Relaxed surfaces of HfTa2C2 (Immm)

Miller indices refer to the conventional cell with roughly a = 3.2 Å, b = 4.4 Å, c = 9.9 Å. A slab's termination, or an adsorbate's site, needn't be the most stable one. Unless it was free, the lattice is the bulk crystal's, which may come from another functional.

A (031) slab (16 C, 8 Hf and 16 Ta atoms), relaxed in r2SCAN:
40
Lattice="3.2115 0 0 1.6058 14.8969 0 0 0 25.9166" pbc="T T F"
C 3.212 6.728 7.641
Ta 1.606 8.113 7.61
C 3.212 3.371 8.152
Hf 1.606 5.13 8.229
Ta 1.606 2.05 8.55
C 1.606 12.149 8.938
Ta 3.212 13.544 9.001
Hf 3.212 10.469 9.281
C 1.606 8.753 9.563
Ta 3.212 7.264 9.886
Ta 3.212 3.735 10.42
C 1.606 2.248 10.613
Hf 3.212 0.643 11.001
C 3.212 13.87 11.039
Ta 1.606 12.38 11.251
Ta 1.606 8.938 11.769
C 3.212 7.477 12.009
Hf 1.606 5.841 12.202
C 3.212 4.237 12.516
Ta 1.606 2.773 12.72
Ta 3.212 14.017 13.197
C 1.606 12.553 13.401
Hf 3.212 10.95 13.715
C 1.606 9.313 13.908
Ta 3.212 7.852 14.147
Ta 3.212 4.41 14.666
Hf 3.212 1.25 14.916
C 1.606 2.921 14.878
C 3.212 14.542 15.304
Ta 1.606 13.056 15.497
Ta 1.606 9.527 16.031
C 3.212 8.038 16.353
Hf 1.606 6.322 16.636
Ta 1.606 3.246 16.916
C 3.212 4.642 16.979
Ta 3.212 14.741 17.367
Hf 3.212 11.661 17.688
C 1.606 13.42 17.764
Ta 3.212 8.678 18.307
C 1.606 10.063 18.276

A (035) slab (18 C, 9 Hf and 18 Ta atoms), relaxed in r2SCAN with the first 20 atoms held:
45
Lattice="3.2115 0 0 1.6058 18.2964 0 0 0 26.8372" pbc="T T F"
Ta 1.606 7.876 11.186
C 1.606 3.817 11.48
Hf 3.212 18.194 11.672
C 3.212 14.274 11.864
Ta 3.212 10.215 12.158
Ta 3.212 2.634 12.351
C 1.606 16.872 12.645
Hf 1.606 12.951 12.836
C 1.606 9.031 13.028
Ta 1.606 4.972 13.322
Ta 3.212 15.688 13.515
C 3.212 11.629 13.809
Hf 3.212 7.709 14.001
C 3.212 3.789 14.193
Ta 1.606 18.027 14.487
Ta 1.606 10.446 14.679
C 1.606 6.387 14.973
Hf 1.606 2.467 15.165
C 3.212 16.843 15.357
Ta 3.212 12.784 15.651
Ta 1.606 12.939 7.595
C 3.212 11.693 8.202
Hf 3.212 15.438 8.267
Ta 3.212 7.695 8.743
C 1.606 14.268 9.203
Hf 1.606 10.399 9.263
C 1.606 6.459 9.38
Ta 1.606 2.428 9.94
Ta 3.212 13.047 10.09
C 3.211 9.063 10.291
Hf 3.212 5.205 10.475
C 3.211 1.217 10.565
Ta 1.606 15.442 11.01
Ta 3.211 5.264 15.86
C 3.211 1.166 16.271
Hf 1.606 15.478 16.368
C 1.606 11.613 16.543
Ta 1.606 7.641 16.729
Ta 3.211 18.24 16.896
C 3.211 14.228 17.456
C 3.212 6.466 17.609
Hf 3.211 10.267 17.556
Ta 1.606 12.99 18.08
C 1.606 8.988 18.646
Ta 3.211 7.767 19.122

A (013) slab (24 C, 12 Hf and 24 Ta atoms), relaxed in r2SCAN:
60
Lattice="6.4231 0 0 1.6058 8.1517 0 0 0 30.6814" pbc="T T F"
Hf 1.606 7.979 7.738
Ta 3.162 5.397 7.772
Ta 6.476 5.399 7.776
C 4.817 4.405 8.637
C 1.61 4.363 8.67
C 3.225 7.13 8.857
C 6.409 7.135 8.856
Hf 3.22 3.429 10.05
Hf 6.413 3.411 10.034
Ta 4.82 6.255 10.039
Ta 1.607 6.15 10.172
Ta 1.598 0.589 10.271
Ta 4.826 0.592 10.277
C 1.604 2.454 11.392
C 4.82 2.461 11.392
C 1.608 7.896 11.442
C 4.816 7.893 11.448
Ta 3.211 1.6 12.583
Ta 6.424 1.605 12.586
Ta 1.601 4.129 12.819
Ta 4.823 4.118 12.837
Hf 3.218 6.939 12.774
Hf 6.418 6.946 12.78
C 3.212 3.23 14.01
C 6.423 3.228 14.016
C 4.817 5.924 14.045
C 1.607 5.922 14.053
Ta 3.212 5.041 15.207
Ta 6.423 5.04 15.207
Hf 1.607 2.237 15.336
Hf 4.816 2.224 15.345
Ta 1.606 7.572 15.474
Ta 4.817 7.571 15.475
C 3.212 6.688 16.636
C 6.422 6.69 16.629
C 3.211 1.231 16.671
C 6.423 1.233 16.665
Ta 1.6 0.342 17.844
Ta 4.822 0.331 17.863
Hf 1.611 5.666 17.901
Hf 4.811 5.673 17.907
Ta 3.212 2.861 18.099
Ta 6.422 2.856 18.096
C 3.213 4.72 19.233
C 6.421 4.717 19.239
C 1.603 2 19.29
C 4.819 2.007 19.289
Ta 1.597 3.869 20.405
Ta 4.825 3.872 20.41
Ta 6.422 6.462 20.509
Hf 3.203 1.032 20.631
Hf 6.433 1.05 20.648
Ta 3.209 6.357 20.643
C 1.62 5.477 21.825
C 4.803 5.483 21.824
C 1.606 0.056 22.045
C 4.814 0.097 22.011
Hf 6.423 4.633 22.943
Ta 1.552 7.214 22.906
Ta 4.867 7.215 22.91

A (125) slab (16 C, 8 Hf and 16 Ta atoms), relaxed in r2SCAN:
40
Lattice="7.2141 0 0 -2.9856 7.1518 0 0 0 25.8288" pbc="T T F"
Ta 4.563 1.898 7.687
C 6.555 1.346 7.886
Hf 1.556 0.898 8.36
C 3.816 0.28 8.676
Ta 2.493 3.829 8.898
C 4.529 3.402 9.078
Ta 2.884 7.014 9.221
Hf -0.538 2.837 9.613
C 1.692 2.289 10.042
Ta 0.345 5.895 10.134
Ta 3.809 1.698 10.487
C 2.389 5.315 10.455
Hf 4.567 4.785 10.899
C -0.455 4.282 11.371
Ta 1.122 0.71 11.46
Ta 1.621 3.665 11.708
C 3.187 0.131 11.804
Hf 2.408 6.744 12.276
C -2.6 6.244 12.692
Ta -1.036 2.723 12.804
Ta -0.533 5.657 13.025
C 1.031 2.135 13.136
Hf 3.237 1.636 13.553
C 5.444 1.097 14.025
Ta 4.025 4.715 14.12
Ta 0.295 0.518 14.368
C -1.114 4.098 14.458
Hf 1.078 3.595 14.93
Ta 1.836 6.682 15.342
C 3.256 3.065 15.373
Ta 5.3 2.485 15.694
C 3.953 6.09 15.787
Hf -1.031 5.543 16.216
Ta 2.761 1.365 16.607
C 1.116 4.978 16.75
Ta 3.152 4.551 16.931
C 4.814 0.947 17.153
Hf 7.074 0.33 17.468
C -0.91 7.033 17.942
Ta 1.082 6.481 18.142

A (012) slab (14 C, 7 Hf and 14 Ta atoms), relaxed in r2SCAN with the first 14 atoms held:
35
Lattice="3.2115 0 0 0 13.106 0 0 0 27.2447" pbc="T T F"
Ta 0 3.408 11.617
C 1.606 9.84 11.723
C 0 12.497 12.27
Ta 1.606 5.824 12.377
Hf 0 8.61 12.81
Ta 1.606 11.396 13.242
C 0 4.722 13.349
C 1.606 7.379 13.896
Ta 0 0.706 14.002
Hf 1.606 3.492 14.435
Ta 0 6.278 14.868
C 1.606 12.71 14.975
C 0 2.261 15.521
Ta 1.606 8.694 15.628
Ta 0 8.131 7.59
Hf 1.606 10.684 8.034
C 1.606 6.943 8.304
C 0 9.6 9.071
Ta 1.606 3.003 9.205
Hf 0 5.759 9.487
C 0 1.841 9.937
Ta 1.606 8.466 10.062
C 1.606 4.508 10.62
Ta 0 10.933 10.763
Hf 1.606 0.646 11.132
Hf 0 11.442 16.079
Ta 1.606 1.219 16.502
C 0 7.607 16.621
Ta 0 3.663 17.155
C 1.606 10.292 17.295
Hf 1.606 6.354 17.75
Ta 0 9.122 18.025
C 1.606 2.571 18.142
C 0 5.175 18.945
Ta 1.606 3.999 19.53

A (015) slab (12 C, 6 Hf and 12 Ta atoms), relaxed in r2SCAN:
30
Lattice="3.2115 0 0 1.6058 11.9029 0 0 0 26.0358" pbc="T T F"
Ta 1.606 9.206 7.708
C 1.606 11.085 8.394
Hf 1.606 3.846 8.7
C 3.212 8.389 8.704
Ta 3.212 1.104 9.259
Ta 3.212 10.502 9.73
C 3.212 3.229 10.014
Hf 1.606 7.735 10.282
C 1.606 0.566 10.596
Ta 3.212 5.122 11.137
Ta 1.606 2.604 11.369
C 3.212 7.13 11.84
Hf 1.605 11.891 12.154
C 1.606 4.503 12.453
Ta 3.211 9.079 12.82
Ta 1.606 6.563 13.215
C 3.211 11.139 13.583
Hf 3.212 3.752 13.881
C 1.605 8.512 14.196
Ta 1.606 1.136 14.667
Ta 1.606 10.52 14.899
C 1.606 3.173 15.44
Hf 3.211 7.908 15.754
C 3.211 0.51 16.022
Ta 1.606 5.14 16.306
Ta 3.211 2.635 16.777
C 1.606 7.253 17.332
Hf 3.211 11.797 17.335
C 3.211 4.557 17.642
Ta 3.211 6.436 18.328

A (001) slab (6 C, 3 Hf and 6 Ta atoms), relaxed in r2SCAN with the first 5 atoms held:
15
Lattice="3.2115 0 0 0 4.3367 0 0 0 28.0969" pbc="T T F"
Hf 1.606 2.168 12.413
C 0 2.168 14.054
Ta 0 0 14.215
Ta 1.606 2.168 15.523
C 1.606 0 15.684
Hf 0 0 7.625
C 1.606 0 9.096
Ta 1.606 2.168 9.296
Ta 0 0 10.612
C 0 2.168 10.787
Hf 0 0 17.312
C 1.606 0 18.98
Ta 1.606 2.168 19.188
Ta 0 0 20.341
C 0 2.168 20.549

A (107) slab (18 C, 9 Hf and 18 Ta atoms), relaxed in r2SCAN:
45
Lattice="4.3367 0 0 -2.1683 12.267 0 0 0 26.1399" pbc="T T F"
C 0 2.3 7.496
Ta 2.168 2.389 7.733
Hf 2.168 9.427 8.053
C 2.169 4.369 8.262
Ta 0 4.181 8.407
C 2.168 11.429 8.71
Ta 0 11.457 9.014
Hf 2.169 6.325 9.298
Ta 0 1.21 9.384
C 2.168 1.278 9.588
C 2.169 8.492 10.016
Ta 0 8.575 10.201
Hf 2.169 3.402 10.522
Ta 2.168 10.556 10.837
C 0 10.642 10.957
C 2.169 5.558 11.362
Ta 0 5.62 11.479
Hf 2.168 0.501 11.79
Ta 2.169 7.644 12.044
C 0 7.684 12.212
C 2.168 2.615 12.649
Ta 0 2.675 12.814
Hf 0 9.82 13.07
Ta 2.168 4.699 13.326
C 0 4.759 13.491
C 0 11.957 13.928
Ta 2.168 11.997 14.096
Hf 0 6.873 14.35
Ta 2.168 1.754 14.661
C 0 1.816 14.778
C 0 8.999 15.183
Ta 2.168 9.085 15.303
Hf 0 3.972 15.618
Ta 0 11.066 15.939
C 2.168 11.149 16.124
C 0 6.096 16.551
Hf 0 1.049 16.842
Ta 2.168 6.164 16.756
Ta 0 8.184 17.126
C 2.168 8.212 17.43
Ta 2.168 3.193 17.733
C 0 3.004 17.878
Hf 2.168 10.214 18.087
Ta 0 4.984 18.407
C 2.168 5.074 18.644
